Relaxed crystal structures

VB2 (P6/mmm), relaxed in r2SCAN:
{"group": "P6/mmm", "cell": {"a": 2.985, "c": 3.014}, "sites": [["V", "1a", 0, 0, 0], ["B", "2d", "1/3", "2/3", 0.5]]}

V2B5 (C2/m), relaxed in r2SCAN:
{"group": "C2/m", "cell": {"a": 3.004, "b": 5.171, "c": 13.753, "beta": 92.08}, "sites": [["V", "4i", 0.017, 0, 0.1094], ["V", "4i", 0.0536, 0, 0.3258], ["B", "4g", 0, 0.3333, 0], ["B", "8j", 0.0367, 0.3332, 0.219], ["B", "8j", 0.0964, 0.3282, 0.4387]]}

V2B5 (R-3m), relaxed in r2SCAN:
{"group": "R-3m", "cell": {"a": 2.973, "c": 42.78}, "sites": [["V", "6c", 0, 0, 0.0351], ["V", "6c", 0, 0, 0.1057], ["B", "6c", 0, 0, 0.3332], ["B", "6c", 0, 0, 0.4044], ["B", "6c", 0, 0, 0.737], ["B", "6c", 0, 0, 0.4781], ["B", "6c", 0, 0, 0.8046]]}

V2B5 (P6/mmm), no spin, relaxed in r2SCAN:
{"group": "P6/mmm", "cell": {"a": 2.994, "c": 13.813}, "sites": [["V", "2e", 0, 0, 0.109], ["V", "2e", 0, 0, 0.3247], ["B", "2c", "1/3", "2/3", 0], ["B", "4h", "1/3", "2/3", 0.2179], ["B", "4h", "1/3", "2/3", 0.4341]]}

V2B5 (R-3m), no spin, relaxed in r2SCAN:
{"group": "R-3m", "cell": {"a": 2.973, "c": 42.785}, "sites": [["V", "6c", 0, 0, 0.0352], ["V", "6c", 0, 0, 0.1057], ["B", "6c", 0, 0, 0.1954], ["B", "6c", 0, 0, 0.263], ["B", "6c", 0, 0, 0.3332], ["B", "6c", 0, 0, 0.4044], ["B", "6c", 0, 0, 0.4781]]}

V2B5 (Fmmm), no spin, relaxed in r2SCAN:
{"group": "Fmmm", "cell": {"a": 2.994, "b": 5.132, "c": 28.061}, "sites": [["V", "8i", 0, 0, 0.0537], ["V", "8i", 0, 0, 0.1602], ["B", "8h", 0, 0.3333, 0], ["B", "16m", 0, 0.3333, 0.1078], ["B", "16m", 0, 0.3305, 0.2154]]}

V3B7 (C2/m), relaxed in r2SCAN:
{"group": "C2/m", "cell": {"a": 2.997, "b": 5.172, "c": 19.78, "beta": 91.46}, "sites": [["V", "4i", 0.0129, 0, 0.0761], ["V", "4i", 0.0376, 0, 0.2282], ["V", "4i", 0.063, 0, 0.3789], ["B", "4g", 0, 0.3332, 0], ["B", "8j", 0.0255, 0.3333, 0.1525], ["B", "8j", 0.0515, 0.3333, 0.3046], ["B", "8j", 0.0994, 0.3284, 0.4573]]}

V4B11 (P6/mmm), relaxed in r2SCAN:
{"group": "P6/mmm", "cell": {"a": 3.075, "c": 13.671}, "sites": [["V", "2e", 0, 0, 0.1077], ["V", "2e", 0, 0, 0.3383], ["B", "2c", "1/3", "2/3", 0], ["B", "4h", "1/3", "2/3", 0.2175], ["B", "4h", "1/3", "2/3", 0.4328], ["B", "1b", 0, 0, 0.5]]}

V4B11 (Cmmm), no spin, relaxed in r2SCAN:
{"group": "Cmmm", "cell": {"a": 2.987, "b": 5.172, "c": 15.135}, "sites": [["V", "4k", 0, 0, 0.0995], ["V", "4k", 0, 0, 0.2962], ["B", "4i", 0, 0.333, 0], ["B", "8n", 0, 0.3333, 0.1994], ["B", "8n", 0, 0.3349, 0.4001], ["B", "2c", 0.5, 0, 0.5]]}

V2B5 (C2/m), no spin, relaxed in r2SCAN:
{"group": "C2/m", "cell": {"a": 5.202, "b": 2.987, "c": 13.75, "beta": 91.99}, "sites": [["V", "4i", 0.0098, 0, 0.1096], ["V", "4i", 0.0283, 0, 0.3258], ["B", "4i", 0.3333, 0, -0.0001], ["B", "4i", 0.3536, 0, 0.2193], ["B", "4i", 0.6869, 0, 0.2191], ["B", "4i", 0.3924, 0, 0.4392], ["B", "4i", 0.7176, 0, 0.4379]]}

VB3 (P63/mmc), relaxed in r2SCAN:
{"group": "P6_3/mmc", "cell": {"a": 2.934, "c": 16.638}, "sites": [["V", "4f", "1/3", "2/3", 0.3406], ["B", "2b", 0, 0, 0.25], ["B", "2d", "1/3", "2/3", 0.75], ["B", "4f", "1/3", "2/3", 0.4691], ["B", "4f", "1/3", "2/3", 0.5726]]}

V3B7 (R-3m), no spin, relaxed in r2SCAN:
{"group": "R-3m", "cell": {"a": 2.969, "c": 61.065}, "sites": [["V", "6c", 0, 0, 0.0247], ["V", "6c", 0, 0, 0.074], ["V", "6c", 0, 0, 0.1231], ["B", "6c", 0, 0, 0.3334], ["B", "6c", 0, 0, 0.3829], ["B", "6c", 0, 0, 0.7163], ["B", "6c", 0, 0, 0.4326], ["B", "6c", 0, 0, 0.7659], ["B", "6c", 0, 0, 0.8136], ["B", "6c", 0, 0, 0.1583]]}

V2B5 (P6/mmm), relaxed in r2SCAN:
{"group": "P6/mmm", "cell": {"a": 2.994, "c": 13.807}, "sites": [["V", "2e", 0, 0, 0.1088], ["V", "2e", 0, 0, 0.3247], ["B", "2c", "1/3", "2/3", 0], ["B", "4h", "1/3", "2/3", 0.2177], ["B", "4h", "1/3", "2/3", 0.4341]]}
